Relaxed structures: Cmcm YGe(010) on Imma Zn2SnO4(010) [spinel (110)]

6 cells of YGe(010) on 2 of Zn2SnO4(010), with [100] along [001]; the film is strained by +1.2% and +1.2% in the plane and −0.2% along its normal. The learned potential PET-MAD placed the film on the substrate, for up to three pairs of terminations. DFT then relaxed up to 6 Å on each side of the interface, with the rest of the substrate held and the rest of the film rigid, and the same atoms of each slab alone.

The interface (Ge36O128Sn32Y36Zn64), relaxed in r2SCAN+rVV10:
296
Lattice="0 8.6596 0 -11.9688 0 0 0 0 53.76" pbc="T T F"
O -11.963 2.157 7.417
O -8.974 2.173 7.413
O -5.979 2.157 7.417
O -2.989 2.173 7.413
O -8.975 6.004 7.507
O -2.99 6.004 7.507
O -11.964 6.984 7.51
O -5.98 6.984 7.51
Sn -11.966 0.271 7.655
Sn -5.982 0.271 7.655
Sn -8.976 4.059 7.653
Sn -2.991 4.059 7.653
Zn -10.467 6.497 8.893
Zn -7.476 6.492 8.892
Zn -4.483 6.497 8.893
Zn -1.492 6.492 8.892
O -10.53 0.024 9.131
O -7.42 0.022 9.128
O -4.546 0.024 9.131
O -1.435 0.022 9.128
Zn -8.974 1.258 9.146
Zn -2.99 1.258 9.146
Zn -5.984 3.07 9.15
Zn 0.001 3.07 9.15
O -10.412 4.306 9.129
O -7.54 4.306 9.13
O -4.428 4.306 9.129
O -1.555 4.306 9.13
O -8.978 6.412 10.446
O -2.993 6.412 10.446
O -5.986 6.577 10.446
O -0.001 6.577 10.446
Sn -8.976 4.396 10.67
Sn -2.992 4.396 10.67
Sn -5.984 8.593 10.669
Sn 0 8.593 10.669
O -5.984 1.984 10.784
O 0 1.984 10.784
O -8.976 2.345 10.781
O -2.991 2.345 10.781
Zn -10.47 2.163 12.199
Zn -7.478 2.166 12.2
Zn -4.486 2.163 12.199
Zn -1.494 2.166 12.2
O -10.379 4.351 12.21
O -7.573 4.352 12.21
O -4.394 4.351 12.21
O -1.589 4.352 12.21
Zn -5.984 5.582 12.169
Zn 0.001 5.582 12.169
Zn -8.976 7.408 12.17
Zn -2.992 7.408 12.17
O -10.567 8.638 12.21
O -7.386 8.639 12.209
O -4.582 8.638 12.21
O -1.402 8.639 12.209
O -5.984 2.038 13.652
O 0 2.038 13.652
O -8.977 2.292 13.652
O -2.992 2.292 13.652
Sn -5.984 0 13.758
Sn 0 0 13.758
Sn -8.977 4.33 13.758
Sn -2.992 4.33 13.758
O -8.977 6.368 13.863
O -2.992 6.368 13.863
O -5.984 6.622 13.863
O 0 6.622 13.863
Zn -8.977 1.222 15.317
Zn -2.992 1.222 15.317
Zn -5.984 3.108 15.317
Zn 0 3.108 15.317
O -10.376 4.335 15.317
O -7.577 4.335 15.317
O -4.391 4.335 15.317
O -1.593 4.335 15.317
Zn -10.473 6.495 15.317
Zn -7.481 6.495 15.317
Zn -4.488 6.495 15.317
Zn -1.496 6.495 15.317
O -10.57 8.654 15.317
O -7.384 8.654 15.317
O -4.585 8.654 15.317
O -1.399 8.654 15.317
O -8.977 6.368 16.77
O -2.992 6.368 16.77
O -5.984 6.622 16.77
O 0 6.622 16.77
Sn -5.984 0 16.876
Sn 0 0 16.876
Sn -8.977 4.33 16.876
Sn -2.992 4.33 16.876
O -5.984 2.038 16.981
O 0 2.038 16.981
O -8.977 2.292 16.981
O -2.992 2.292 16.981
O -10.57 0.006 18.435
O -7.384 0.006 18.435
O -4.585 0.006 18.435
O -1.399 0.006 18.435
Zn -10.473 2.165 18.435
Zn -7.481 2.165 18.435
Zn -4.488 2.165 18.435
Zn -1.496 2.165 18.435
O -10.376 4.324 18.435
O -7.577 4.324 18.435
O -4.391 4.324 18.435
O -1.593 4.324 18.435
Zn -5.984 5.552 18.435
Zn 0 5.552 18.435
Zn -8.977 7.438 18.435
Zn -2.992 7.438 18.435
O -5.984 2.038 19.888
O 0 2.038 19.888
O -8.977 2.292 19.888
O -2.992 2.292 19.888
Sn -5.984 0 19.994
Sn 0 0 19.994
Sn -8.977 4.33 19.994
Sn -2.992 4.33 19.994
O -8.977 6.368 20.099
O -2.992 6.368 20.099
O -5.984 6.622 20.099
O 0 6.622 20.099
Zn -8.977 1.222 21.553
Zn -2.992 1.222 21.553
Zn -5.984 3.108 21.553
Zn 0 3.108 21.553
O -10.376 4.335 21.553
O -7.577 4.335 21.553
O -4.391 4.335 21.553
O -1.593 4.335 21.553
Zn -10.473 6.495 21.553
Zn -7.481 6.495 21.553
Zn -4.488 6.495 21.553
Zn -1.496 6.495 21.553
O -10.57 8.654 21.553
O -7.384 8.654 21.553
O -4.585 8.654 21.553
O -1.399 8.654 21.553
O -8.977 6.368 23.006
O -2.992 6.368 23.006
O -5.984 6.622 23.006
O 0 6.622 23.006
Sn -5.984 0 23.112
Sn 0 0 23.112
Sn -8.977 4.33 23.112
Sn -2.992 4.33 23.112
O -5.984 2.038 23.217
O 0 2.038 23.217
O -8.977 2.292 23.217
O -2.992 2.292 23.217
O -10.57 0.006 24.671
O -7.384 0.006 24.671
O -4.585 0.006 24.671
O -1.399 0.006 24.671
Zn -10.473 2.165 24.671
Zn -7.481 2.165 24.671
Zn -4.488 2.165 24.671
Zn -1.496 2.165 24.671
O -10.376 4.324 24.671
O -7.577 4.324 24.671
O -4.391 4.324 24.671
O -1.593 4.324 24.671
Zn -5.984 5.552 24.671
Zn 0 5.552 24.671
Zn -8.977 7.438 24.671
Zn -2.992 7.438 24.671
O -5.984 2.041 26.086
O 0 2.041 26.144
O -8.971 2.29 26.147
O -2.998 2.29 26.147
Sn -5.985 0.014 26.204
Sn 0 0.005 26.248
Sn -8.974 4.319 26.232
Sn -2.995 4.318 26.231
O -8.995 6.358 26.325
O -2.975 6.358 26.324
O -5.985 6.641 26.293
O 0 6.619 26.345
Zn -5.986 3.04 27.715
Zn -7.525 6.575 27.677
Zn -4.445 6.575 27.676
O -7.384 0.045 27.766
O -4.586 0.045 27.766
Zn -9.019 1.208 27.801
Zn -2.951 1.208 27.801
Zn 0 3.12 27.793
O -10.355 4.323 27.801
O -7.542 4.333 27.83
O -4.429 4.333 27.83
O -1.615 4.322 27.8
Zn -10.488 6.491 27.778
Zn -1.482 6.49 27.777
O -10.591 8.645 27.826
O -1.379 8.645 27.825
O -5.984 6.691 29.045
O -8.941 6.339 29.182
O -3.029 6.338 29.181
O -0.001 6.617 29.245
Sn -5.984 0.044 29.328
Sn -8.975 4.323 29.385
Sn -2.994 4.321 29.384
O -0.001 2.023 29.501
O -5.985 2.09 29.462
O -8.988 2.286 29.506
O -2.983 2.285 29.505
Sn -0.002 8.626 29.454
Zn -5.981 4.958 29.715
O -10.438 4.347 30.799
O -7.443 4.29 30.818
O -4.522 4.289 30.823
O -1.532 4.345 30.798
Zn -8.783 7.335 30.796
Zn -3.191 7.331 30.796
O -10.413 8.647 30.823
O -1.56 8.648 30.823
O -7.352 0.039 30.852
O -4.62 0.039 30.855
Zn -7.526 2.127 30.899
Zn -4.444 2.126 30.9
Zn -10.516 2.192 30.878
Zn -1.455 2.191 30.879
Zn -0.002 5.636 30.894
Y -5.992 4.375 32.638
Y -5.991 0.018 32.694
Y -10.045 0.104 32.947
Y -1.942 0.105 32.945
Y -9.891 4.382 32.885
Y -2.098 4.383 32.879
Ge -0.009 2.279 33.332
Ge -0.009 6.505 33.448
Ge -8.024 6.584 33.411
Ge -3.962 6.584 33.41
Ge -7.954 2.21 33.508
Ge -4.031 2.211 33.511
Ge -9.971 2.236 35.324
Ge -5.994 2.21 35.252
Ge -2.017 2.236 35.323
Ge -9.978 6.547 35.252
Ge -2.01 6.547 35.252
Ge -5.995 6.57 35.261
Y -7.975 0.059 35.776
Y -4.013 0.059 35.776
Y -0.01 0.093 35.803
Y -7.955 4.394 35.768
Y -4.032 4.395 35.767
Y -0.01 4.361 35.782
Y -9.984 2.228 38.183
Y -5.994 2.228 38.183
Y -2.005 2.228 38.183
Y -9.984 6.558 38.183
Y -5.994 6.558 38.183
Y -2.005 6.558 38.183
Ge -7.989 0.063 38.745
Ge -3.999 0.063 38.745
Ge -0.01 0.063 38.745
Ge -7.989 4.393 38.745
Ge -3.999 4.393 38.745
Ge -0.01 4.393 38.745
Ge -9.984 0.063 40.561
Ge -5.994 0.063 40.561
Ge -2.005 0.063 40.561
Ge -9.984 4.393 40.561
Ge -5.994 4.393 40.561
Ge -2.005 4.393 40.561
Y -7.989 2.228 41.124
Y -4 2.228 41.124
Y -0.01 2.228 41.124
Y -7.989 6.557 41.124
Y -4 6.557 41.124
Y -0.01 6.557 41.124
Y -9.988 0.064 43.505
Y -5.998 0.064 43.505
Y -2.009 0.064 43.505
Y -9.988 4.393 43.505
Y -5.998 4.393 43.505
Y -2.009 4.393 43.505
Ge -7.994 2.23 44.078
Ge -4.004 2.23 44.078
Ge -0.014 2.23 44.078
Ge -7.994 6.56 44.078
Ge -4.004 6.56 44.078
Ge -0.014 6.56 44.078
Ge -9.993 2.232 45.939
Ge -6.003 2.232 45.939
Ge -2.013 2.232 45.939
Ge -9.993 6.562 45.939
Ge -6.003 6.562 45.939
Ge -2.013 6.562 45.939
Y -7.998 0.069 46.346
Y -4.009 0.069 46.346
Y -0.019 0.069 46.346
Y -7.998 4.399 46.346
Y -4.009 4.399 46.346
Y -0.019 4.399 46.346
